Relaxed structures: I41/amd Sn(101) on P6/mmm TiB2(10-11)

2 cells of Sn(101) on 3 of TiB2(10-11), with [11-1] along [2-1-1-3]; the film is strained by +0.2% and −3.0% in the plane and +1.8% along its normal. The learned potential PET-MAD placed the film on the substrate, for up to three pairs of terminations. DFT then relaxed up to 6 Å on each side of the interface, with the rest of the substrate held and the rest of the film rigid, and the same atoms of each slab alone.

The interface (B36Sn20Ti18), relaxed in r2SCAN+rVV10:
74
Lattice="1.5132 4.151 0 -7.5661 4.151 0 0 0 38.4" pbc="T T F"
B -3.024 1.766 6.803
B 0.002 1.766 6.803
B -4.538 5.918 6.803
Ti -6.052 4.227 7.106
Ti -3.026 4.227 7.106
Ti 0.001 4.227 7.106
B -1.512 2.393 7.265
B -6.051 6.544 7.265
B -3.025 6.544 7.265
B -4.539 3.48 8.744
B -1.513 3.48 8.744
B -6.052 7.631 8.744
Ti -3.026 1.687 9.109
Ti 0 1.687 9.109
Ti -4.539 5.838 9.109
B -6.053 4.04 9.414
B -3.027 4.04 9.414
B 0 4.04 9.414
B -1.513 0.982 10.788
B -6.053 5.133 10.788
B -3.026 5.133 10.788
Ti -4.54 3.337 11.111
Ti -1.513 3.337 11.111
Ti -6.053 7.488 11.111
B 0 1.538 11.45
B -4.54 5.689 11.45
B -1.513 5.689 11.45
B -3.026 2.641 12.805
B 0 2.641 12.805
B -4.54 6.792 12.805
Ti -1.513 0.84 13.146
Ti -6.053 4.99 13.146
Ti -3.027 4.989 13.144
B -4.54 3.196 13.471
B -1.513 3.196 13.473
B -6.054 7.347 13.475
B -4.542 4.291 14.842
B -1.516 4.294 14.845
B -0.004 0.141 14.853
Ti -3.026 2.497 15.168
Ti 0 2.493 15.176
Ti -4.537 6.647 15.174
B -6.057 4.851 15.515
B -3.029 4.853 15.519
B -0.006 4.858 15.519
B -1.519 1.804 16.916
B -6.048 5.946 16.897
B -3.028 5.932 16.942
Ti -4.553 4.138 17.146
Ti -1.525 4.147 17.161
Ti 1.492 4.149 17.187
B -3.029 2.353 17.501
B 0 2.357 17.487
B -4.544 6.483 17.505
Sn -3.167 3.608 19.643
Sn 0.513 1.782 19.703
Sn -4.502 7.337 19.734
Sn -0.726 5.071 19.882
Sn -3.837 5.463 22.202
Sn -0.101 3.425 22.334
Sn -6.631 4.826 23.089
Sn -2.923 2.75 23.161
Sn -0.584 4.748 25.12
Sn -4.367 6.824 25.12
Sn 0.393 2.043 25.963
Sn -3.39 4.119 25.963
Sn -2.571 2.012 27.916
Sn -6.354 4.087 27.916
Sn -0.082 3.473 28.872
Sn -3.865 5.549 28.872
Sn -3.004 3.253 30.727
Sn -6.787 5.329 30.727
Sn -0.533 4.734 31.636
Sn -4.316 6.809 31.636

The strained slab of I41/amd Sn(101) alone (Sn20), relaxed in r2SCAN+rVV10:
20
Lattice="1.5132 4.151 0 -7.5661 4.151 0 0 0 25.6" pbc="T T F"
Sn 0.391 2.091 6.632
Sn -3.393 4.173 6.635
Sn -2.431 1.485 7.48
Sn -6.214 3.555 7.48
Sn -0.059 3.36 9.383
Sn -3.842 5.435 9.388
Sn -2.86 2.724 10.365
Sn -6.644 4.8 10.366
Sn -0.564 4.795 12.381
Sn -4.347 6.871 12.381
Sn 0.412 2.09 13.224
Sn -3.371 4.166 13.224
Sn -2.552 2.059 15.177
Sn -6.335 4.134 15.177
Sn -0.062 3.52 16.134
Sn -3.845 5.596 16.134
Sn -2.985 3.3 17.988
Sn -6.768 5.376 17.988
Sn -0.513 4.781 18.897
Sn -4.296 6.856 18.897
